Relaxed structures: P-6m2 NbN(10-10) on Fd-3m ZnCr2O4(110)

6 cells of NbN(10-10) on 1 of ZnCr2O4(110), with [1-210] along [1-10]; the film is strained by +0.1% and −4.3% in the plane and +1.1% along its normal. The learned potential PET-MAD placed the film on the substrate, for up to three pairs of terminations. DFT then relaxed up to 6 Å on each side of the interface, with the rest of the substrate held and the rest of the film rigid, and the same atoms of each slab alone.

The interface (28 Cr, 30 N, 30 Nb, 56 O and 14 Zn atoms), relaxed in r2SCAN+rVV10:
158
Lattice="5.899 0 0 0 8.2434 0 0 0 48" pbc="T T F"
O 0.013 5.864 7.02
O 0.001 2.295 7.421
Cr 0.004 4.18 7.454
Zn 0.002 7.149 8.439
O 1.529 0.111 8.754
O 4.374 0.111 8.752
Cr 1.342 1.935 8.828
Cr 4.558 1.937 8.825
O 1.392 3.936 8.793
O 4.508 3.94 8.788
Zn 2.95 4.939 9.044
O 2.952 1.991 9.935
Cr 2.953 8.187 10.018
O 5.898 2.176 10.195
Cr 0 4.127 10.283
O 0 6.064 10.32
O 2.95 6.27 10.339
Zn 0 0.934 11.728
Zn 2.949 3.043 11.652
O 1.359 4.211 11.693
O 4.539 4.211 11.692
Cr 1.462 6.216 11.675
Cr 4.438 6.215 11.676
O 1.643 8.156 11.66
O 4.256 8.156 11.66
O 0 6.109 13.003
O 2.95 6.256 13.003
Cr 2.95 0 13.143
Cr 0 4.122 13.143
O 2.95 1.987 13.284
O 0 2.135 13.284
O 1.615 0.074 14.618
O 4.284 0.074 14.618
Cr 1.475 2.061 14.618
Cr 4.424 2.061 14.618
O 1.334 4.048 14.618
O 4.565 4.048 14.618
Zn 2.95 5.152 14.618
Zn 0 7.213 14.618
O 2.95 1.987 15.953
O 0 2.135 15.953
Cr 2.95 0 16.093
Cr 0 4.122 16.093
O 0 6.109 16.233
O 2.95 6.256 16.233
Zn 0 1.03 17.568
Zn 2.95 3.091 17.568
O 1.334 4.196 17.568
O 4.565 4.196 17.568
Cr 1.475 6.183 17.568
Cr 4.424 6.183 17.568
O 1.615 8.17 17.568
O 4.284 8.17 17.568
O 0 6.109 18.902
O 2.95 6.256 18.902
Cr 2.95 0 19.043
Cr 0 4.122 19.043
O 2.95 1.987 19.183
O 0 2.135 19.183
O 1.615 0.074 20.517
O 4.284 0.074 20.517
Cr 1.475 2.061 20.517
Cr 4.424 2.061 20.517
O 1.334 4.048 20.517
O 4.565 4.048 20.517
Zn 2.95 5.152 20.517
Zn 0 7.213 20.517
O 2.95 1.987 21.852
O 0 2.135 21.852
Cr 2.95 0 21.992
Cr 0 4.122 21.992
O 0 6.109 22.133
O 2.95 6.256 22.133
Zn 5.878 0.959 23.403
O 1.598 8.154 23.435
Zn 2.946 3.077 23.461
O 1.34 4.204 23.465
O 4.564 4.196 23.46
Cr 1.464 6.19 23.459
Cr 4.417 6.19 23.461
O 4.247 8.164 23.483
O 5.886 6.104 24.79
O 2.934 6.258 24.796
Cr 0.002 4.139 24.921
O 5.894 2.156 24.985
Cr 2.872 8.238 25.008
O 2.876 1.98 25.087
Zn 2.938 4.994 26.204
O 1.459 0.105 26.34
Cr 1.337 1.99 26.341
Cr 4.468 1.956 26.263
O 4.495 3.925 26.296
O 4.218 0.132 26.368
Zn 5.778 7.282 26.393
O 1.289 4.083 26.465
O 5.84 2.15 27.605
O 4.901 5.984 27.697
Cr 5.677 4.086 27.871
Nb 4.513 6.127 29.523
N 0.154 4.635 29.863
N 3.054 4.712 29.976
N 3.052 7.454 30.006
N 0.081 7.43 30.074
N 3.069 1.964 30.175
N 0.078 1.945 30.265
Nb 1.614 6.076 30.687
Nb 1.565 0.583 30.764
Nb 1.586 3.321 30.756
Nb 4.527 3.384 30.819
Nb 4.52 0.544 30.853
N 1.575 1.965 32.53
N 4.513 1.97 32.545
N 1.56 4.739 32.453
N 1.562 7.436 32.474
N 4.52 4.671 32.576
N 4.508 7.516 32.602
Nb 0.058 6.091 33.348
Nb 3.055 6.09 33.344
Nb 0.089 0.594 33.393
Nb 3.039 0.593 33.393
Nb 0.09 3.344 33.385
Nb 3.045 3.346 33.385
N 0.09 1.969 35.091
N 3.04 1.969 35.091
N 0.09 4.717 35.091
N 3.04 4.717 35.091
N 0.09 7.465 35.091
N 3.04 7.465 35.091
Nb 1.562 0.596 35.954
Nb 4.511 0.596 35.954
Nb 1.562 3.344 35.954
Nb 4.511 3.344 35.954
Nb 1.562 6.091 35.954
Nb 4.511 6.091 35.954
N 1.561 1.97 37.676
N 4.511 1.97 37.676
N 1.561 4.718 37.676
N 4.511 4.718 37.676
N 1.561 7.466 37.676
N 4.511 7.466 37.676
Nb 0.087 0.597 38.542
Nb 3.036 0.597 38.542
Nb 0.087 3.344 38.542
Nb 3.036 3.344 38.542
Nb 0.087 6.092 38.542
Nb 3.036 6.092 38.542
N 0.088 1.97 40.242
N 3.037 1.97 40.242
N 0.088 4.718 40.242
N 3.037 4.718 40.242
N 0.088 7.465 40.242
N 3.037 7.465 40.242
Nb 1.563 0.6 41.113
Nb 4.512 0.6 41.113
Nb 1.563 3.347 41.113
Nb 4.512 3.347 41.113
Nb 1.563 6.095 41.113
Nb 4.512 6.095 41.113

The strained slab of P-6m2 NbN(10-10) alone (30 N and 30 Nb atoms), relaxed in r2SCAN+rVV10:
60
Lattice="5.899 0 0 0 8.2434 0 0 0 25.6" pbc="T T F"
N 2.827 1.953 7.296
N 5.777 1.953 7.296
N 2.827 4.701 7.296
N 5.777 4.701 7.296
N 2.827 7.449 7.296
N 5.777 7.449 7.295
Nb 1.353 0.58 7.924
Nb 4.302 0.58 7.924
Nb 1.353 3.328 7.924
Nb 4.302 3.327 7.924
Nb 1.353 6.075 7.924
Nb 4.302 6.075 7.924
N 1.353 1.953 9.685
N 4.303 1.953 9.685
N 1.353 4.701 9.685
N 4.303 4.701 9.685
N 1.353 7.449 9.685
N 4.303 7.449 9.685
Nb 2.828 0.58 10.55
Nb 5.778 0.58 10.55
Nb 2.828 3.327 10.55
Nb 5.778 3.327 10.55
Nb 2.828 6.075 10.55
Nb 5.778 6.075 10.55
N 2.83 1.953 12.28
N 5.779 1.953 12.28
N 2.83 4.701 12.28
N 5.779 4.701 12.28
N 2.83 7.449 12.28
N 5.779 7.449 12.28
Nb 1.352 0.58 13.143
Nb 4.301 0.58 13.143
Nb 1.352 3.328 13.143
Nb 4.301 3.328 13.143
Nb 1.352 6.075 13.143
Nb 4.301 6.075 13.143
N 1.351 1.954 14.865
N 4.301 1.954 14.865
N 1.351 4.702 14.865
N 4.301 4.702 14.865
N 1.351 7.45 14.865
N 4.301 7.45 14.865
Nb 2.826 0.58 15.731
Nb 5.775 0.58 15.731
Nb 2.826 3.328 15.731
Nb 5.775 3.328 15.731
Nb 2.826 6.076 15.731
Nb 5.775 6.076 15.731
N 2.827 1.954 17.43
N 5.776 1.954 17.43
N 2.827 4.701 17.43
N 5.776 4.701 17.43
N 2.827 7.449 17.43
N 5.776 7.449 17.43
Nb 1.352 0.583 18.302
Nb 4.302 0.583 18.302
Nb 1.352 3.331 18.302
Nb 4.302 3.331 18.302
Nb 1.352 6.079 18.302
Nb 4.302 6.079 18.302
